Relaxed structures: P-3m1 MgBr2(0001) on Fm-3m ThO2(111)

7 cells of MgBr2(0001) on 7 of ThO2(111), with [5-1-40] along [2-31]; the film is strained by +3.4% and +3.4% in the plane and −2.2% along its normal. The learned potential PET-MAD placed the film on the substrate, for up to three pairs of terminations. DFT then relaxed up to 6 Å on each side of the interface, with the rest of the substrate held and the rest of the film rigid, and the same atoms of each slab alone.

The interface (42 Br, 21 Mg, 84 O and 42 Th atoms), relaxed in r2SCAN+rVV10:
189
Lattice="-1.9762 10.2688 0 -7.9049 -6.8458 0 0 0 50.4" pbc="T T F"
O -5.933 -3.422 7.346
O -7.909 0.001 7.346
O -3.957 0.001 7.346
O -0.005 0.001 7.346
O -5.933 3.424 7.346
O -1.981 3.424 7.346
O -3.957 6.847 7.346
Th -7.908 -2.283 8.081
Th -3.955 -2.283 8.081
Th -5.931 1.14 8.081
Th -1.979 1.14 8.081
Th -7.908 4.563 8.081
Th -3.955 4.563 8.081
Th -1.979 7.986 8.081
O -7.906 -4.561 8.922
O -5.93 -1.138 8.922
O -1.977 -1.138 8.922
O -7.906 2.284 8.922
O -3.954 2.284 8.922
O -5.93 5.707 8.922
O -1.977 5.707 8.922
O -7.905 -2.282 10.432
O -3.952 -2.282 10.432
O -5.928 1.141 10.432
O -1.976 1.14 10.432
O -7.905 4.563 10.432
O -3.952 4.563 10.432
O -1.976 7.986 10.432
Th -7.907 -4.564 11.25
Th -5.931 -1.141 11.25
Th -1.978 -1.141 11.25
Th -7.907 2.282 11.25
Th -3.955 2.282 11.25
Th -5.931 5.705 11.25
Th -1.978 5.705 11.25
O -5.929 -3.423 12.067
O -7.905 0 12.067
O -3.952 0 12.067
O 0 0 12.067
O -5.929 3.423 12.067
O -1.976 3.423 12.067
O -3.952 6.846 12.067
O -7.905 -4.564 13.68
O -5.929 -1.141 13.68
O -1.976 -1.141 13.68
O -7.905 2.282 13.68
O -3.952 2.282 13.68
O -5.929 5.705 13.68
O -1.976 5.705 13.68
Th -5.929 -3.423 14.487
Th -7.905 0 14.487
Th -3.952 0 14.487
Th 0 0 14.487
Th -5.929 3.423 14.487
Th -1.976 3.423 14.487
Th -3.952 6.846 14.487
O -7.905 -2.282 15.294
O -3.952 -2.282 15.294
O -5.929 1.141 15.294
O -1.976 1.141 15.294
O -7.905 4.564 15.294
O -3.952 4.564 15.294
O -1.976 7.987 15.294
O -5.929 -3.423 16.908
O -7.905 0 16.908
O -3.952 0 16.908
O 0 0 16.908
O -5.929 3.423 16.908
O -1.976 3.423 16.908
O -3.952 6.846 16.908
Th -7.905 -2.282 17.714
Th -3.952 -2.282 17.714
Th -5.929 1.141 17.714
Th -1.976 1.141 17.714
Th -7.905 4.564 17.714
Th -3.952 4.564 17.714
Th -1.976 7.987 17.714
O -7.905 -4.564 18.521
O -5.929 -1.141 18.521
O -1.976 -1.141 18.521
O -7.905 2.282 18.521
O -3.952 2.282 18.521
O -5.929 5.705 18.521
O -1.976 5.705 18.521
O -7.904 -2.282 20.137
O -3.952 -2.282 20.137
O -5.928 1.142 20.137
O -1.977 1.141 20.138
O -7.905 4.564 20.137
O -3.952 4.563 20.137
O -1.977 7.987 20.136
Th -7.902 -4.564 20.948
Th -5.93 -1.143 20.947
Th -1.976 -1.142 20.945
Th -7.905 2.282 20.945
Th -3.953 2.283 20.945
Th -5.93 5.706 20.949
Th -1.976 5.706 20.944
O -5.928 -3.423 21.772
O -7.904 0.002 21.767
O -3.953 -0.001 21.77
O -0.002 -0.001 21.769
O -5.931 3.425 21.771
O -1.974 3.424 21.77
O -3.952 6.842 21.769
O -7.901 -4.567 23.318
O -1.978 -1.152 23.312
O -5.934 -1.137 23.316
O -7.912 2.284 23.313
O -3.952 2.286 23.312
O -5.926 5.706 23.321
O -1.967 5.708 23.311
Th -7.908 0.001 24.135
Th -3.956 -0.001 24.13
Th -9.878 3.418 24.137
Th -5.928 3.427 24.14
Th -1.972 3.424 24.131
Th -3.95 6.848 24.14
Th -5.929 -3.424 24.154
O -7.902 -2.287 24.893
O -3.967 -2.276 24.892
O -1.981 1.123 24.86
O -5.937 1.161 24.873
O -7.9 4.56 24.899
O -3.929 4.572 24.879
O -1.978 7.982 24.895
Br -6.111 -3.665 27.864
Br -5.518 0.203 27.925
Br -8.655 2.676 27.875
Br -5.016 4.112 27.909
Br -1.33 5.625 27.884
Br -4.381 8.062 27.888
Br -1.88 1.739 27.957
Mg -4.688 -1.892 29.34
Mg -7.247 4.464 29.324
Mg -8.375 -3.334 29.359
Mg -1.012 -0.417 29.37
Mg -7.811 0.552 29.356
Mg -4.14 2.023 29.402
Mg -3.569 5.948 29.35
Br -7.497 -5.462 30.802
Br -6.964 -1.57 30.803
Br -3.27 -0.109 30.822
Br -6.413 2.337 30.814
Br -2.739 3.851 30.824
Br -5.834 6.267 30.787
Br -2.149 7.735 30.818
Br -6.112 -3.679 34.033
Br -5.547 0.233 34.033
Br -1.877 1.7 34.033
Br -8.653 2.678 34.033
Br -4.983 4.145 34.033
Br -1.312 5.612 34.033
Br -4.418 8.057 34.033
Mg -8.37 -3.352 35.484
Mg -4.7 -1.885 35.484
Mg -1.03 -0.418 35.484
Mg -7.805 0.56 35.484
Mg -4.135 2.026 35.484
Mg -7.241 4.471 35.484
Mg -3.571 5.938 35.484
Br -7.524 -5.472 36.936
Br -6.96 -1.56 36.936
Br -3.289 -0.093 36.936
Br -6.395 2.352 36.936
Br -2.725 3.819 36.936
Br -5.83 6.264 36.936
Br -2.16 7.731 36.936
Br -6.116 -3.682 40.179
Br -5.551 0.23 40.179
Br -1.881 1.697 40.179
Br -8.657 2.675 40.179
Br -4.987 4.142 40.179
Br -1.317 5.609 40.179
Br -4.422 8.053 40.179
Mg -8.377 -3.356 41.629
Mg -4.707 -1.889 41.629
Mg -1.037 -0.422 41.629
Mg -7.812 0.556 41.629
Mg -4.142 2.022 41.629
Mg -7.248 4.468 41.629
Mg -3.578 5.934 41.629
Br -7.528 -5.474 43.09
Br -6.964 -1.563 43.09
Br -3.294 -0.096 43.09
Br -6.399 2.349 43.09
Br -2.729 3.816 43.09
Br -5.834 6.261 43.09
Br -2.164 7.728 43.09

The strained slab of P-3m1 MgBr2(0001) alone (42 Br and 21 Mg atoms), relaxed in r2SCAN+rVV10:
63
Lattice="-1.9762 10.2688 0 -7.9049 -6.8458 0 0 0 28.8" pbc="T T F"
Br -6.108 -3.696 6.803
Br -5.543 0.216 6.803
Br -1.873 1.683 6.803
Br -8.648 2.661 6.803
Br -4.978 4.128 6.803
Br -1.308 5.595 6.803
Br -4.414 8.04 6.803
Mg -8.367 -3.368 8.261
Mg -4.697 -1.901 8.261
Mg -1.027 -0.434 8.261
Mg -7.802 0.544 8.261
Mg -4.132 2.011 8.261
Mg -7.238 4.456 8.261
Mg -3.567 5.923 8.261
Br -7.519 -5.489 9.712
Br -6.954 -1.577 9.712
Br -3.284 -0.11 9.712
Br -6.389 2.335 9.712
Br -2.719 3.802 9.712
Br -5.825 6.247 9.712
Br -2.155 7.714 9.712
Br -6.107 -3.695 12.941
Br -5.542 0.217 12.941
Br -1.872 1.684 12.941
Br -8.648 2.662 12.941
Br -4.977 4.129 12.941
Br -1.307 5.596 12.941
Br -4.413 8.041 12.941
Mg -8.365 -3.368 14.392
Mg -4.694 -1.901 14.392
Mg -1.024 -0.434 14.392
Mg -7.8 0.543 14.392
Mg -4.13 2.01 14.392
Mg -7.235 4.455 14.392
Mg -3.565 5.922 14.392
Br -7.519 -5.488 15.844
Br -6.954 -1.576 15.844
Br -3.284 -0.109 15.844
Br -6.39 2.336 15.844
Br -2.72 3.803 15.844
Br -5.825 6.248 15.844
Br -2.155 7.715 15.844
Br -6.111 -3.698 19.086
Br -5.546 0.214 19.086
Br -1.876 1.681 19.086
Br -8.652 2.659 19.086
Br -4.982 4.125 19.086
Br -1.312 5.593 19.086
Br -4.417 8.037 19.086
Mg -8.372 -3.372 20.537
Mg -4.702 -1.905 20.537
Mg -1.032 -0.438 20.537
Mg -7.807 0.54 20.537
Mg -4.137 2.007 20.537
Mg -7.242 4.452 20.537
Mg -3.572 5.918 20.537
Br -7.523 -5.49 21.997
Br -6.958 -1.579 21.997
Br -3.288 -0.112 21.997
Br -6.394 2.333 21.997
Br -2.724 3.8 21.997
Br -5.829 6.245 21.997
Br -2.159 7.712 21.997
